Relaxed surfaces of NiMo2O7 (P-3)

Miller indices refer to the conventional cell with roughly a = 5.0 Å, c = 11.3 Å. A slab's termination, or an adsorbate's site, needn't be the most stable one. Unless it was free, the lattice is the bulk crystal's, which may come from another functional.

A (0001) slab (4 Mo, 2 Ni and 14 O atoms), relaxed in r2SCAN+rVV10+U:
20
Lattice="5.0242 0 0 -2.5121 4.3511 0 0 0 26.0264" pbc="T T F"
O 0 2.901 7.345
Mo 0 2.901 9.024
O -0.678 1.355 9.654
O 1.678 3.086 9.654
O -1 4.261 9.654
Mo 0 0 11.021
O 0.792 1.375 11.904
O -1.717 2.978 11.904
O 0.925 4.35 11.904
Ni 2.512 1.45 13.006
Ni 0 2.901 13.021
O 1.587 0.001 14.123
O 4.23 1.373 14.123
O 1.72 2.976 14.123
Mo 0 0 15.005
O 3.512 0.09 16.372
O 0.834 1.265 16.372
O 3.19 2.996 16.372
Mo 2.512 1.45 17.003
O 2.512 1.45 18.681

A (0001) slab (8 Mo, 4 Ni and 28 O atoms), relaxed in r2SCAN+rVV10+U with the first 22 atoms held:
40
Lattice="5.0242 0 0 -2.5121 4.3511 0 0 0 37.4209" pbc="T T F"
Ni 2.512 1.45 13.014
Ni 0 2.901 13.013
O -0.79 1.377 14.122
O 1.715 2.979 14.122
O -0.925 4.347 14.122
Mo 0 0 15.002
O 3.523 0.126 16.376
O 0.86 1.237 16.376
O 3.153 2.988 16.376
Mo 2.512 1.45 17.041
O 2.512 1.45 18.736
O 0 2.901 18.684
Mo 0 2.901 20.38
O -0.641 1.363 21.045
O 1.652 3.114 21.045
O -1.011 4.225 21.045
Mo 0 0 22.418
O 3.437 0.004 23.299
O 0.797 1.372 23.299
O 3.302 2.974 23.299
Ni 2.512 1.45 24.408
Ni 0 2.901 24.407
O 0 2.901 7.346
Mo 0 2.901 9.024
O -0.678 1.355 9.655
O 1.678 3.086 9.655
O -1 4.261 9.655
Mo 0 0 11.021
O 3.437 0 11.904
O 0.793 1.374 11.904
O -1.718 2.977 11.904
O 1.587 0 25.517
O -0.794 1.374 25.517
O 1.719 2.977 25.517
Mo 0 0 26.399
O 3.512 0.091 27.766
O 0.835 1.264 27.766
O 3.19 2.996 27.766
Mo 2.512 1.45 28.397
O 2.512 1.45 30.076
